Relaxed point defects in ZnCd3Te4 (P63mc)

Each is one defect in a periodic cell, named by the atoms that it adds and removes. Nearby atoms may have rearranged, and its site needn't be the most stable one. Unless it was free, the lattice is the bulk crystal's, which may come from another functional.

One interstitial H atom (Cd18HTe24Zn6, charge +1), loosely relaxed in r2SCAN+rVV10:
49
Lattice="4.5191 -7.8273 7.4393 -9.0381 0 7.4393 -4.5191 -7.8273 -7.4393" pbc="T T T"
Cd -4.513 -5.351 -3.626
Te -6.877 -9.214 -0.892
Te -2.221 -9.181 -0.902
Te -4.533 -5.153 -0.833
Cd -4.555 -10.528 -0.002
Cd -11.239 -6.551 -0.003
Cd -6.821 -6.565 0.038
Cd -2.218 -6.503 0.025
Cd 0.017 -2.67 0.036
Zn -4.525 -2.633 -0.019
H 0.075 -10.47 1.418
Te -9.033 -10.406 2.629
Te -4.514 -2.572 2.615
Te -2.36 -14.278 2.833
Te -4.533 -10.538 2.817
Te -11.185 -6.444 2.812
Te -6.865 -6.43 2.845
Te -2.163 -6.41 2.832
Te -0.007 -2.701 2.849
Te 0.018 -10.408 3.065
Cd -9.021 -12.997 3.686
Zn -4.519 -13.026 3.711
Cd -11.286 -9.117 3.689
Cd -6.796 -9.099 3.694
Zn -9.034 -5.198 3.711
Zn 0.008 -5.192 3.72
Cd -4.524 -5.133 3.736
Cd -6.734 -1.29 3.739
Cd -2.29 -1.296 3.732
Cd -2.4 -9.017 3.773
Te -4.503 -13.081 6.341
Te -0.014 -5.266 6.347
Te -9.045 -5.229 6.341
Te -9.044 -13.029 6.53
Te -6.816 -9.185 6.537
Te -2.178 -9.206 6.573
Te 2.184 -9.214 6.591
Te -4.518 -5.128 6.555
Te -6.688 -1.389 6.554
Zn -9.043 -10.466 6.786
Cd -6.814 -6.498 7.432
Zn -4.524 -2.631 7.42
Cd -4.5 -10.531 7.466
Cd -2.253 -6.534 7.466
Cd 2.194 -6.543 7.467
Te -6.871 -6.421 10.247
Te -4.489 -10.532 10.276
Te -2.151 -6.451 10.276
Cd -6.623 -9.012 11.239

One interstitial H atom (Cd18HTe24Zn6, charge -1), loosely relaxed in r2SCAN+rVV10:
49
Lattice="4.5191 -7.8273 7.4393 -9.0381 0 7.4393 -4.5191 -7.8273 -7.4393" pbc="T T T"
Cd -6.714 -9.08 -3.537
Te -2.14 -9.205 -0.864
Te -4.492 -5.126 -0.885
Te -7.007 -9.32 -0.798
Cd -4.573 -10.411 -0.062
Cd -6.733 -6.666 -0.077
Cd -11.216 -6.498 0.018
Cd -2.2 -6.522 -0.006
Zn -4.488 -2.625 -0.009
Te 0.066 -10.4 2.631
Te -4.42 -2.523 2.625
Te -8.93 -10.366 2.652
Te -2.305 -14.277 2.841
Te -4.444 -10.517 2.796
Te -11.173 -6.477 2.836
Te -6.816 -6.417 2.767
Te -2.101 -6.426 2.821
Te 0.008 -2.659 2.859
Zn -4.475 -13.012 3.698
Cd 0.044 -12.983 3.728
Cd -6.674 -9.064 3.718
Cd -2.18 -9.106 3.718
Zn -9.002 -5.215 3.668
Zn 0.079 -5.174 3.69
Cd -4.481 -5.119 3.666
Cd -6.707 -1.298 3.673
Cd -9.023 -12.928 3.752
Cd -11.206 -9.175 3.751
Te -4.446 -13.066 6.341
Te -9.008 -5.267 6.296
Te 0.072 -5.222 6.343
Te -6.848 -9.219 6.535
Te -2.125 -9.204 6.548
Te -4.433 -5.208 6.479
Te -6.669 -1.305 6.484
Te -9.009 -12.961 6.581
Te 2.216 -9.242 6.579
Zn -9.012 -10.455 7.422
Cd -4.495 -10.485 7.43
Cd -6.741 -6.516 7.436
Cd 2.267 -6.568 7.457
Cd -2.153 -6.527 7.458
Cd -8.93 -2.693 7.461
Zn -5.64 -3.307 7.88
H -6.89 -4.009 8.459
Te -4.482 -10.532 10.254
Te -6.808 -6.483 10.281
Te -2.141 -6.418 10.279
Cd -6.741 -9.112 11.213

One interstitial H atom (Cd18HTe24Zn6, atomic moments summing to 0.6 μB), loosely relaxed in r2SCAN+rVV10:
49
Lattice="4.5191 -7.8273 7.4393 -9.0381 0 7.4393 -4.5191 -7.8273 -7.4393" pbc="T T T"
Cd -4.503 -5.302 -3.589
Te -2.192 -9.183 -0.973
Te -6.871 -9.214 -0.899
Te -4.516 -5.187 -0.783
Cd -2.276 -14.339 0.038
Cd -4.503 -10.497 -0.047
Cd -6.832 -6.559 0.031
Cd -2.213 -6.564 0.041
Zn -4.523 -2.646 -0.046
H 0.044 -10.475 1.25
Te -9.028 -10.4 2.607
Te -4.515 -2.572 2.611
Te -2.341 -14.266 2.849
Te -4.498 -10.535 2.78
Te -11.204 -6.423 2.773
Te -6.877 -6.418 2.837
Te -0.005 -2.714 2.847
Te -2.167 -6.436 2.853
Te 0.001 -10.406 3.269
Cd -6.764 -9.103 3.647
Zn -4.508 -13.01 3.716
Cd -11.287 -9.094 3.654
Zn -9.057 -5.194 3.705
Zn 0.013 -5.212 3.708
Cd -4.521 -5.135 3.727
Cd -6.744 -1.295 3.727
Cd -2.289 -1.292 3.721
Cd -2.368 -9.05 3.834
Te -4.51 -13.058 6.348
Te 0.006 -5.266 6.342
Te -9.057 -5.238 6.34
Te -9.05 -13.027 6.447
Te -6.824 -9.194 6.454
Te -4.521 -5.126 6.55
Te -6.683 -1.387 6.546
Te -2.202 -9.201 6.643
Te 2.199 -9.195 6.651
Zn -9.03 -10.484 7.093
Cd -6.763 -14.355 7.392
Cd -6.815 -6.548 7.387
Zn -4.52 -2.627 7.414
Cd -4.555 -10.496 7.48
Cd -2.243 -6.518 7.466
Cd -9.012 -2.678 7.476
Te -6.882 -6.451 10.207
Te -4.519 -10.518 10.293
Te -2.137 -6.445 10.276
Cd -4.522 -5.183 11.075
Cd -6.681 -9.028 11.282
